Relaxed point defects in SrY3Zn2Si2Sb2 (R-3m)

Each is one defect in a periodic cell, named by the atoms that it adds and removes. Nearby atoms may have rearranged, and its site needn't be the most stable one. Unless it was free, the lattice is the bulk crystal's, which may come from another functional.

One Sr vacancy (Sb14Si14Sr6Y21Zn14), relaxed in r2SCAN:
69
Lattice="10.6527 -3.6902 0 -8.5221 -7.3804 0 -23.4359 6.1503 -15.7626" pbc="T T T"
Si -25.556 -2.464 -13.485
Si -17.054 -2.468 -13.483
Si -23.439 1.241 -13.485
Si -19.175 1.23 -13.483
Zn -23.406 -3.706 -13.408
Zn -19.204 -3.709 -13.409
Si -21.305 -2.436 -13.407
Zn -25.567 0 -13.4
Zn -21.306 0.011 -13.389
Zn -17.053 -0.006 -13.391
Zn -12.785 0.035 -13.408
Si -14.937 1.218 -13.41
Si -10.632 1.216 -13.408
Zn -19.165 3.686 -13.392
Y -17.054 -4.938 -11.491
Y -23.42 -1.23 -11.493
Y -19.193 -1.234 -11.487
Y -14.924 -1.217 -11.493
Y -10.646 -1.213 -11.488
Y -17.033 2.443 -11.484
Y -12.784 2.462 -11.521
Sb -19.177 -3.695 -9.707
Sb -14.916 -3.692 -9.718
Sb -10.652 -3.68 -9.699
Sb -17.05 -0.008 -9.695
Sb -12.786 0.005 -9.713
Sb -8.514 -0.007 -9.695
Sb -4.258 0.003 -9.709
Y -10.652 -6.147 -7.881
Y -17.045 -2.466 -7.88
Y -12.786 -2.455 -7.891
Y -8.519 -2.465 -7.871
Y -4.26 -2.455 -7.882
Y -10.653 1.227 -7.881
Y -6.392 1.23 -7.881
Sb -17.047 -4.924 -6.054
Sb -12.791 -4.913 -6.067
Sb -4.255 -4.913 -6.068
Sb -10.654 -1.24 -6.063
Sb -2.128 -1.226 -6.056
Sb -8.519 -4.925 -6.05
Sb -6.39 -1.229 -6.044
Y -4.272 -7.363 -4.278
Y -10.66 -3.708 -4.275
Y -6.381 -3.703 -4.269
Y -2.112 -3.686 -4.276
Y 2.115 -3.69 -4.27
Y -4.251 0.018 -4.272
Y -8.521 -7.382 -4.242
Zn -2.14 -8.606 -2.371
Si -10.673 -6.137 -2.354
Si -6.368 -6.139 -2.353
Zn -8.52 -4.955 -2.354
Zn -4.253 -4.914 -2.371
Zn 0.001 -4.931 -2.373
Zn 4.262 -4.92 -2.363
Si 0 -2.484 -2.356
Zn -2.101 -1.211 -2.353
Zn 2.101 -1.214 -2.355
Si 2.133 -6.161 -2.277
Si -2.13 -6.15 -2.28
Si -4.252 -2.452 -2.28
Si 4.251 -2.456 -2.277
Sr -4.311 -7.382 0
Sr 0.026 -7.424 0
Sr 4.237 -7.424 0
Sr 6.442 -3.689 0
Sr -2.106 -3.647 0
Sr 2.104 -3.646 0

One Y vacancy (Sb14Si14Sr7Y20Zn14), relaxed in r2SCAN:
69
Lattice="10.6527 -3.6902 0 -8.5221 -7.3804 0 -23.4359 6.1503 -15.7626" pbc="T T T"
Sr -19.174 -1.256 -15.729
Sr -27.709 -1.22 -15.717
Sr -23.438 -1.246 -15.719
Sr -25.551 2.466 -15.717
Sr -21.33 2.474 -15.727
Sr -17.019 2.474 -15.726
Sr -12.782 2.459 -15.663
Si -21.3 -2.403 -13.562
Si -14.967 1.203 -13.561
Si -10.604 1.197 -13.561
Si -19.174 1.23 -13.476
Si -25.543 -2.465 -13.433
Si -17.06 -2.478 -13.434
Zn -21.315 0.008 -13.405
Zn -17.047 -0.013 -13.406
Si -23.444 1.251 -13.437
Zn -19.162 3.694 -13.404
Zn -25.567 0 -13.337
Zn -23.3 -3.762 -13.127
Zn -19.303 -3.773 -13.126
Zn -12.79 0.153 -13.126
Y -17.033 -4.932 -11.479
Y -23.43 -1.216 -11.481
Y -19.165 -1.223 -11.492
Y -14.93 -1.232 -11.48
Y -10.652 -1.244 -11.492
Y -17.055 2.465 -11.491
Sb -19.259 -3.738 -9.856
Sb -12.781 0.097 -9.858
Sb -14.829 3.64 -9.857
Sb -14.913 -3.689 -9.711
Sb -10.641 -3.69 -9.711
Sb -17.051 0.009 -9.71
Sb -8.527 -0.01 -9.712
Y -10.651 -6.176 -7.948
Y -17.088 -2.486 -7.936
Y -8.523 -2.46 -7.877
Y -12.783 -2.41 -7.935
Y -4.238 -2.447 -7.949
Y -10.675 1.243 -7.948
Y -6.347 1.206 -7.937
Sb -17.034 -4.938 -6.105
Sb -12.771 -4.902 -6.107
Sb -8.533 -4.934 -6.077
Sb -4.283 -4.922 -6.106
Sb -10.661 -1.214 -6.079
Sb -6.375 -1.232 -6.086
Sb -2.129 -1.23 -6.084
Y -8.511 -7.391 -4.291
Y -4.261 -7.383 -4.299
Y -10.654 -3.686 -4.289
Y -6.392 -3.69 -4.292
Y -2.149 -3.691 -4.294
Y 2.137 -3.689 -4.292
Y -4.259 0.014 -4.298
Zn -2.132 -8.608 -2.376
Zn -8.522 -4.924 -2.374
Zn -4.263 -4.921 -2.378
Zn -0.002 -4.919 -2.386
Zn 4.263 -4.919 -2.376
Zn -2.13 -1.228 -2.372
Zn 2.131 -1.231 -2.365
Si -6.39 -6.153 -2.305
Si -10.653 -6.149 -2.304
Si -2.134 -6.15 -2.302
Si 2.131 -6.146 -2.314
Si -4.265 -2.462 -2.317
Si -0.001 -2.459 -2.304
Si 4.267 -2.46 -2.316

One Zn vacancy (Sb14Si14Sr7Y21Zn13), relaxed in r2SCAN:
69
Lattice="10.6527 -3.6902 0 -8.5221 -7.3804 0 -23.4359 6.1503 -15.7626" pbc="T T T"
Sr -21.301 -4.917 -15.735
Sr -27.697 -1.235 -15.735
Sr -23.436 -1.228 -15.746
Sr -19.122 -1.195 -15.673
Sr -17.039 2.4 -15.674
Sr -25.622 2.486 -15.673
Sr -21.309 2.463 -15.734
Si -25.541 -2.49 -13.477
Si -17.053 -2.525 -13.452
Si -21.293 -2.423 -13.477
Si -23.475 1.222 -13.476
Si -10.654 1.23 -13.459
Si -19.226 1.268 -13.452
Si -14.855 1.256 -13.451
Zn -23.385 -3.687 -13.385
Zn -19.18 -3.709 -13.376
Zn -25.59 -0.046 -13.382
Zn -21.333 0.043 -13.381
Zn -12.766 0.007 -13.374
Zn -19.189 3.704 -13.377
Y -19.093 -1.175 -11.603
Y -15.004 -1.189 -11.603
Y -17.036 2.362 -11.603
Y -17.05 -4.918 -11.488
Y -23.438 -1.231 -11.49
Y -10.648 -1.228 -11.487
Y -12.785 2.457 -11.487
Sb -19.173 -3.656 -9.734
Sb -14.914 -3.662 -9.734
Sb -10.628 -3.704 -9.734
Sb -17.044 0 -9.712
Sb -12.814 -0.014 -9.736
Sb -8.493 -0.019 -9.735
Sb -4.285 -0.014 -9.732
Y -10.661 -6.155 -7.896
Y -14.914 -6.14 -7.897
Y -17.043 -2.459 -7.885
Y -12.775 -2.465 -7.898
Y -8.521 -2.462 -7.885
Y -4.262 -2.459 -7.886
Y -10.652 1.23 -7.914
Sb -17.049 -4.922 -6.071
Sb -12.784 -4.919 -6.06
Sb -8.526 -4.923 -6.061
Sb -4.256 -4.922 -6.062
Sb -10.65 -1.225 -6.069
Sb -6.391 -1.225 -6.062
Sb -2.126 -1.234 -6.067
Y -8.52 -7.385 -4.268
Y -4.268 -7.382 -4.269
Y -10.652 -3.684 -4.271
Y -6.392 -3.689 -4.271
Y -2.126 -3.691 -4.269
Y 2.131 -3.685 -4.268
Y -4.255 0 -4.27
Zn -2.13 -8.616 -2.36
Zn -8.517 -4.917 -2.358
Zn -4.261 -4.92 -2.357
Zn -0.005 -4.917 -2.351
Zn 4.263 -4.92 -2.356
Zn -2.129 -1.231 -2.351
Zn 2.13 -1.231 -2.354
Si -10.652 -6.151 -2.283
Si -6.391 -6.148 -2.285
Si -2.13 -6.149 -2.281
Si 2.132 -6.149 -2.284
Si -4.259 -2.46 -2.279
Si -0.002 -2.461 -2.281
Si 4.263 -2.462 -2.282

One Si vacancy (Sb14Si13Sr7Y21Zn14), relaxed in r2SCAN:
69
Lattice="10.6527 -3.6902 0 -8.5221 -7.3804 0 -23.4359 6.1503 -15.7626" pbc="T T T"
Sr -27.698 -1.228 -15.753
Sr -23.432 -1.234 -15.748
Sr -19.171 -1.224 -15.747
Sr -25.567 2.465 -15.694
Sr -21.309 2.461 -15.746
Sr -17.039 2.459 -15.692
Sr -12.788 2.454 -15.693
Si -17.08 -2.466 -13.473
Si -25.555 -2.425 -13.47
Si -21.288 -2.443 -13.471
Si -23.43 1.204 -13.471
Si -19.201 1.237 -13.47
Si -10.629 1.205 -13.47
Zn -19.164 -3.712 -13.405
Zn -25.595 0.003 -13.409
Zn -21.308 -0.001 -13.393
Zn -19.161 3.713 -13.406
Zn -23.424 -3.659 -13.338
Zn -17.075 -0.002 -13.335
Zn -12.766 -0.024 -13.342
Y -14.92 -1.252 -11.572
Y -17.06 2.477 -11.572
Y -12.763 2.464 -11.572
Y -17.045 -4.92 -11.499
Y -19.227 -1.264 -11.486
Y -10.601 -1.255 -11.486
Y -23.444 -1.171 -11.486
Sb -17.043 0.004 -9.775
Sb -12.79 -0.001 -9.773
Sb -4.258 -0.007 -9.773
Sb -19.189 -3.71 -9.713
Sb -14.925 -3.667 -9.711
Sb -10.654 -3.689 -9.681
Sb -8.498 -0.002 -9.712
Y -10.661 -6.162 -7.888
Y -14.898 -6.144 -7.896
Y -17.058 -2.451 -7.896
Y -8.508 -2.461 -7.886
Y -4.261 -2.462 -7.925
Y -12.79 -2.447 -7.884
Y -10.653 1.214 -7.898
Sb -17.044 -4.921 -6.072
Sb -12.78 -4.916 -6.06
Sb -8.53 -4.924 -6.059
Sb -4.27 -4.91 -6.069
Sb -10.649 -1.231 -6.059
Sb -6.375 -1.227 -6.072
Sb -2.134 -1.242 -6.075
Y -8.528 -7.392 -4.27
Y -4.263 -7.377 -4.272
Y -10.652 -3.685 -4.264
Y -6.398 -3.687 -4.273
Y -2.133 -3.686 -4.27
Y 2.144 -3.692 -4.275
Y -4.249 -0.004 -4.268
Zn -2.13 -8.613 -2.353
Si -10.652 -6.16 -2.266
Si -6.393 -6.152 -2.28
Si -2.131 -6.147 -2.279
Si 2.134 -6.15 -2.299
Zn -8.522 -4.928 -2.348
Zn -4.261 -4.917 -2.348
Zn -0.002 -4.916 -2.347
Zn 4.268 -4.919 -2.339
Si -4.254 -2.457 -2.264
Si -0.005 -2.458 -2.264
Si 4.265 -2.462 -2.279
Zn -2.13 -1.233 -2.294
Zn 2.129 -1.231 -2.349

One Sb vacancy (Sb13Si14Sr7Y21Zn14), relaxed in r2SCAN:
69
Lattice="10.6527 -3.6902 0 -8.5221 -7.3804 0 -23.4359 6.1503 -15.7626" pbc="T T T"
Sr -23.435 -1.229 -15.757
Sr -19.159 -1.221 -15.748
Sr -17.045 2.441 -15.749
Sr -25.582 2.467 -15.748
Si -17.044 -2.471 -13.485
Si -19.187 1.233 -13.482
Si -14.906 1.238 -13.482
Si -10.654 1.231 -13.468
Zn -23.425 -3.69 -13.392
Zn -19.166 -3.69 -13.401
Si -25.565 -2.476 -13.445
Si -21.294 -2.449 -13.443
Zn -25.575 -0.009 -13.389
Zn -21.311 0.011 -13.386
Zn -12.787 0.01 -13.401
Si -23.453 1.236 -13.443
Zn -19.181 3.683 -13.402
Zn -17.045 -0.001 -13.201
Y -17.041 -4.93 -11.488
Y -23.439 -1.23 -11.482
Y -19.147 -1.215 -11.512
Y -14.942 -1.215 -11.514
Y -10.664 -1.23 -11.489
Y -17.047 2.428 -11.516
Y -12.779 2.471 -11.488
Sb -19.141 -3.657 -9.706
Sb -14.936 -3.657 -9.707
Sb -10.615 -3.689 -9.708
Sb -12.829 0.014 -9.708
Sb -8.511 -0.045 -9.708
Sb -4.282 -0.035 -9.707
Y -10.647 -6.146 -7.891
Y -12.792 -2.457 -7.89
Y -10.652 1.229 -7.9
Y -6.39 1.221 -7.89
Y -17.042 -2.479 -7.845
Y -8.538 -2.453 -7.848
Y -4.247 -2.449 -7.847
Sb -17.048 -4.91 -6.08
Sb -12.782 -4.92 -6.071
Sb -8.517 -4.92 -6.071
Sb -4.263 -4.916 -6.068
Sb -10.639 -1.232 -6.082
Sb -6.393 -1.235 -6.069
Sb -2.138 -1.239 -6.081
Y -8.53 -7.388 -4.273
Y -4.259 -7.383 -4.275
Y -10.655 -3.689 -4.274
Y -6.391 -3.689 -4.278
Y -2.117 -3.694 -4.273
Y 2.132 -3.68 -4.273
Y -4.258 0.002 -4.272
Zn -2.129 -8.613 -2.369
Zn -8.52 -4.919 -2.371
Zn -4.26 -4.921 -2.363
Zn 0 -4.92 -2.366
Zn 4.261 -4.921 -2.359
Zn -2.129 -1.232 -2.358
Zn 2.13 -1.23 -2.369
Si -10.649 -6.15 -2.298
Si -6.392 -6.15 -2.298
Si -2.128 -6.151 -2.299
Si 2.13 -6.15 -2.293
Si -4.259 -2.461 -2.295
Si 0.001 -2.461 -2.302
Si 4.262 -2.461 -2.303
Sr -8.516 -7.371 -0.003
Sr -4.259 -7.39 -0.004
Sr 2.122 -3.687 -0.003
